Relaxed structures from a DFT study of one Ni atom on free-standing monolayer 1H-WSe2 with two neighbouring empty Se columns

They can include metastable forms and reference structures, such as a clean host or a free molecule. Learned potentials proposed many of the starting structures, and made any amorphous part.

A slab (NiSe50W27), relaxed in r2SCAN+rVV10:
78
Lattice="14.8463 8.5715 0 -14.8463 8.5715 0 0 0 17" pbc="T T F"
Se 2.181 1.283 6.832
Se 0.75 4.116 6.843
Se -2.435 4.168 6.838
Se 4.073 4.219 6.839
Se -5.777 4.279 6.833
Se 7.429 4.288 6.835
Se -7.482 7.149 6.838
Se -4.132 7.125 6.835
Se -0.837 7.107 6.836
Se 2.451 7.088 6.836
Se 5.781 7.129 6.837
Se 9.166 7.177 6.847
Se -9.164 9.99 6.84
Se -5.785 10.011 6.84
Se -2.465 10.022 6.835
Se 0.818 10.002 6.834
Se 4.11 10 6.834
Se 7.457 10 6.833
Se 10.879 10.012 6.833
Se 2.41 12.941 6.837
Se 5.737 12.867 6.839
Se -0.756 12.963 6.83
Se -2.205 15.866 6.785
Se -10.9 7.163 6.851
Se -4.048 12.921 6.85
W 0.514 2.201 8.502
W -2.238 2.251 8.488
W 3.987 2.31 8.492
W -7.446 5.236 8.494
W -4.115 5.199 8.491
W -0.833 5.17 8.494
W 2.425 5.156 8.493
W 5.753 5.209 8.489
W 9.109 5.261 8.49
W -12.664 7.981 8.517
W -9.166 8.093 8.496
W -5.798 8.09 8.493
W -2.479 8.093 8.492
W 0.812 8.075 8.492
W 4.11 8.076 8.49
W 7.461 8.096 8.49
W 10.891 8.135 8.49
W 14.105 8.317 8.48
W -7.463 10.948 8.491
W 5.775 10.948 8.492
W 9.13 10.948 8.491
W -4.109 10.984 8.493
W -0.811 10.995 8.493
W 2.455 10.976 8.49
W 4.067 13.835 8.503
W -2.356 13.93 8.499
W 0.805 14.011 8.504
Se -2.439 4.164 10.142
Se 4.078 4.221 10.142
Se 7.428 4.29 10.145
Se -4.132 7.124 10.149
Se -0.836 7.109 10.15
Se 2.453 7.09 10.147
Se 5.781 7.129 10.141
Se -7.477 7.15 10.15
Se 9.166 7.178 10.133
Se -9.16 9.993 10.144
Se -5.786 10.012 10.144
Se 0.819 9.999 10.148
Se 4.11 9.997 10.148
Se 7.458 9.999 10.149
Se 10.876 10.013 10.145
Se -4.056 12.921 10.138
Se 2.4 12.928 10.147
Se 2.208 1.299 10.171
Se 0.751 4.125 10.154
Se -5.775 4.278 10.151
Se -10.886 7.165 10.153
Se 12.645 7.314 10.212
Se -2.465 10.02 10.151
Se 5.744 12.86 10.154
Se -0.761 12.959 10.164
Ni 0.503 15.805 10.215

A slab (NiSe50W27, net moment 2 μB), relaxed in r2SCAN+rVV10:
78
Lattice="14.8463 8.5715 0 -14.8463 8.5715 0 0 0 17" pbc="T T F"
Se -2.435 4.19 6.838
Se 4.068 4.214 6.841
Se -5.776 4.28 6.835
Se 7.427 4.291 6.836
Se -4.131 7.133 6.835
Se -0.836 7.108 6.84
Se 2.45 7.09 6.839
Se 5.777 7.129 6.841
Se -10.908 7.164 6.844
Se -7.483 7.152 6.837
Se 12.637 7.302 6.785
Se -12.646 9.82 6.833
Se -9.157 9.99 6.84
Se -5.782 10.015 6.838
Se -2.458 10.03 6.833
Se 0.817 10.001 6.834
Se 4.104 10.004 6.835
Se 7.447 9.999 6.836
Se 10.847 10.008 6.831
Se -4.048 12.922 6.847
Se 5.736 12.866 6.837
Se -0.737 12.988 6.833
Se 2.392 12.952 6.839
Se 0.752 4.123 6.853
Se 9.165 7.178 6.851
W 0.58 2.187 8.519
W -2.31 2.265 8.504
W -7.449 5.239 8.493
W -4.114 5.21 8.491
W -0.833 5.178 8.504
W 2.425 5.16 8.497
W 5.749 5.207 8.492
W 9.11 5.259 8.491
W -12.684 7.917 8.503
W -9.17 8.095 8.494
W -5.798 8.094 8.491
W -2.478 8.1 8.493
W 0.811 8.078 8.495
W 4.107 8.079 8.493
W 7.457 8.094 8.494
W 10.885 8.14 8.499
W -10.854 10.87 8.494
W 9.116 10.945 8.494
W -7.459 10.95 8.49
W -4.105 10.986 8.491
W -0.801 11.005 8.492
W 2.445 10.981 8.492
W 5.768 10.951 8.493
W 4.06 13.838 8.495
W -2.357 13.937 8.49
W 0.829 14.08 8.489
W -0.59 16.629 8.479
Se -2.451 4.187 10.148
Se 4.074 4.215 10.145
Se -5.778 4.282 10.149
Se 7.429 4.29 10.145
Se -4.134 7.134 10.149
Se 5.777 7.127 10.145
Se -7.481 7.153 10.148
Se 9.161 7.172 10.138
Se -9.152 9.994 10.143
Se -5.783 10.016 10.142
Se -2.459 10.032 10.15
Se 4.103 10.004 10.15
Se -4.048 12.922 10.134
Se -0.738 12.985 10.146
Se 2.386 12.95 10.143
Ni -0.911 1.106 10.215
Se 0.762 4.135 10.155
Se -0.838 7.118 10.155
Se 2.453 7.094 10.151
Se -10.9 7.161 10.155
Se -12.618 9.836 10.172
Se 0.817 10.005 10.152
Se 7.445 9.999 10.152
Se 10.842 10.005 10.165
Se 5.737 12.866 10.151
Se -2.191 15.866 10.211

A slab (NiSe50W27, net moment 2 μB), relaxed in r2SCAN+rVV10:
78
Lattice="14.8463 8.5715 0 -14.8463 8.5715 0 0 0 17" pbc="T T F"
Se 2.614 12.804 6.748
Se 0.755 4.186 6.78
Se -5.75 4.333 6.843
Se -2.452 4.293 6.823
Se -10.85 7.108 6.825
Se 5.821 7.102 6.841
Se -4.119 7.203 6.845
Se -0.825 7.169 6.846
Se 12.605 7.381 6.812
Se -13.791 9.099 6.788
Se 4.188 9.941 6.829
Se 0.852 10.006 6.846
Se 7.496 10 6.835
Se 10.846 10.099 6.837
Se 5.839 12.843 6.835
Se 4.068 4.165 6.891
Se 2.479 7.073 6.853
Se -7.466 7.195 6.869
Se 9.197 7.209 6.863
Se -9.191 10.002 6.9
Se -5.75 10.063 6.866
Se -2.41 10.094 6.866
Se -7.381 12.871 6.863
Se -3.989 12.979 6.873
Se -0.652 13.029 6.918
W 14.003 8.716 8.425
W -2.342 2.434 8.513
W 0.378 2.408 8.463
W 2.426 5.138 8.509
W -0.835 5.237 8.499
W 5.773 5.204 8.506
W -7.403 5.26 8.511
W -4.108 5.287 8.507
W 9.155 5.291 8.511
W -12.595 7.54 8.513
W 4.162 8.041 8.497
W -9.171 8.104 8.529
W -5.773 8.144 8.514
W 0.841 8.091 8.505
W 7.484 8.1 8.501
W -2.461 8.154 8.51
W 10.886 8.231 8.505
W 2.545 10.898 8.494
W 5.832 10.928 8.497
W -7.441 10.962 8.517
W -4.065 11.048 8.519
W -0.733 11.036 8.52
W 9.129 10.996 8.507
W 1.202 13.778 8.526
W 4.18 13.76 8.51
W -10.855 10.87 8.59
W -2.341 13.992 8.552
Ni -0.123 15.373 9.633
Se -12.794 9.729 9.959
Se 9.188 7.214 10.146
Se 0.738 4.188 10.197
Se 4.084 4.212 10.178
Se -5.747 4.329 10.171
Se -2.452 4.3 10.188
Se 7.46 4.307 10.16
Se -10.832 7.087 10.21
Se 2.482 7.081 10.15
Se 5.82 7.111 10.161
Se -7.455 7.183 10.165
Se -4.115 7.197 10.175
Se -0.82 7.162 10.163
Se 4.187 9.938 10.161
Se -9.149 10.001 10.191
Se 0.874 10.002 10.167
Se 7.489 9.999 10.166
Se -5.75 10.062 10.168
Se -2.415 10.084 10.17
Se 10.841 10.101 10.187
Se 2.614 12.759 10.236
Se 5.84 12.83 10.176
Se -4.017 12.969 10.176
Se -0.672 13.033 10.242
Se 12.57 7.414 10.252

A slab (NiSe50W27, net moment 2 μB), relaxed in r2SCAN+rVV10:
78
Lattice="14.8463 8.5715 0 -14.8463 8.5715 0 0 0 17" pbc="T T F"
Se 2.242 1.339 6.748
Se 0.744 4.219 6.727
Se -10.821 7.122 6.683
Se -7.443 7.166 6.748
Se 2.511 12.76 6.679
Se -2.469 4.248 6.764
Se 4.1 4.228 6.769
Se -5.765 4.3 6.77
Se -0.841 7.122 6.786
Se 2.471 7.092 6.764
Se 5.819 7.102 6.781
Se -4.128 7.156 6.78
Se 9.211 7.187 6.821
Se 4.157 9.93 6.756
Se -9.137 10.008 6.773
Se -5.753 10.047 6.79
Se -2.459 10.02 6.793
Se 0.833 9.962 6.786
Se 7.463 9.985 6.765
Se 10.812 10.036 6.811
Se 5.777 12.838 6.752
Se -7.369 12.87 6.793
Se -0.757 12.879 6.782
Se -3.974 12.977 6.849
Se 12.799 7.464 6.901
Ni 0.156 15.658 7.898
W -12.533 7.935 8.287
W 0.534 2.33 8.391
W 3.984 2.315 8.402
W -4.124 5.247 8.445
W -0.847 5.193 8.44
W 2.441 5.171 8.412
W 5.776 5.194 8.436
W -7.432 5.256 8.41
W 4.14 8.038 8.43
W -9.147 8.072 8.39
W -5.792 8.117 8.432
W 0.831 8.053 8.439
W 7.474 8.094 8.442
W 2.528 10.897 8.428
W 5.788 10.919 8.42
W -7.441 10.954 8.438
W 9.08 10.975 8.444
W 0.984 13.613 8.412
W 4.067 13.788 8.38
W -2.408 2.403 8.492
W 9.141 5.279 8.467
W -2.48 8.103 8.451
W 10.864 8.17 8.518
W -0.801 10.949 8.459
W -4.079 11.001 8.46
W -2.283 13.982 8.502
W 13.809 8.867 8.804
Se -10.885 7.145 10.016
Se -12.735 9.781 10.015
Se 0.77 4.157 10.082
Se 4.073 4.204 10.074
Se -5.797 4.316 10.095
Se -0.828 7.117 10.101
Se 2.477 7.07 10.091
Se 5.802 7.102 10.092
Se -7.482 7.163 10.072
Se -4.147 7.159 10.105
Se 9.143 7.185 10.118
Se 4.162 9.938 10.095
Se -9.171 9.975 10.052
Se -5.775 10.029 10.097
Se -2.458 10.01 10.124
Se 0.858 9.963 10.095
Se 7.437 10 10.105
Se 10.761 10.083 10.143
Se 2.549 12.797 10.149
Se -7.4 12.854 10.102
Se -4.004 12.945 10.105
Se -0.712 12.884 10.126
Se 5.753 12.865 10.051
Se -2.464 4.277 10.153
Se 12.521 7.335 10.321

A slab (Se50W27), relaxed in r2SCAN+rVV10:
77
Lattice="14.8463 8.5715 0 -14.8463 8.5715 0 0 0 17" pbc="T T F"
Se 0.75 4.223 6.79
Se -10.828 7.1 6.815
Se -13.644 9.221 6.775
Se 2.518 12.857 6.83
Se 4.054 4.164 6.914
Se -5.756 4.302 6.874
Se -2.453 4.268 6.857
Se 7.451 4.303 6.884
Se 2.482 7.09 6.879
Se 5.819 7.116 6.878
Se -7.47 7.175 6.885
Se -4.13 7.181 6.866
Se -0.832 7.172 6.863
Se 9.23 7.21 6.899
Se 12.742 7.404 6.855
Se -9.208 10.002 6.913
Se 0.845 10.006 6.867
Se 4.163 9.97 6.87
Se 7.502 9.994 6.875
Se -5.774 10.051 6.879
Se -2.441 10.072 6.863
Se 10.896 10.062 6.868
Se 5.81 12.834 6.865
Se -4.004 12.968 6.885
Se -0.667 13.011 6.897
W -2.287 2.394 8.533
W 0.4 2.434 8.476
W -7.418 5.246 8.535
W -0.839 5.243 8.517
W 2.415 5.151 8.528
W 5.763 5.204 8.531
W -4.113 5.265 8.529
W 9.15 5.286 8.529
W -12.582 7.593 8.476
W -9.175 8.103 8.537
W -5.786 8.131 8.531
W -2.474 8.149 8.524
W 0.833 8.094 8.526
W 4.152 8.06 8.531
W 7.501 8.097 8.535
W 10.967 8.197 8.537
W 14.23 8.641 8.487
W 2.506 10.933 8.529
W 5.825 10.93 8.532
W -7.46 10.961 8.533
W -4.079 11.027 8.526
W -0.771 11.015 8.528
W 9.157 10.967 8.538
W 4.143 13.774 8.527
W 1.081 13.939 8.533
W -2.299 13.986 8.517
W -10.904 10.844 8.586
Se -12.901 9.681 10
Se 0.733 4.206 10.22
Se 4.06 4.191 10.184
Se -5.751 4.307 10.194
Se -2.448 4.276 10.196
Se 7.452 4.304 10.181
Se -10.857 7.102 10.211
Se 2.475 7.09 10.178
Se 5.818 7.116 10.188
Se -7.467 7.174 10.183
Se -4.124 7.184 10.19
Se -0.832 7.166 10.182
Se 9.232 7.204 10.167
Se 12.773 7.375 10.155
Se -9.182 9.997 10.194
Se 0.844 10.006 10.188
Se 4.16 9.969 10.192
Se 7.499 9.994 10.196
Se -5.766 10.054 10.181
Se -2.44 10.071 10.188
Se 10.903 10.058 10.213
Se 5.805 12.837 10.2
Se 2.515 12.851 10.225
Se -3.992 12.969 10.162
Se -0.677 13.009 10.177
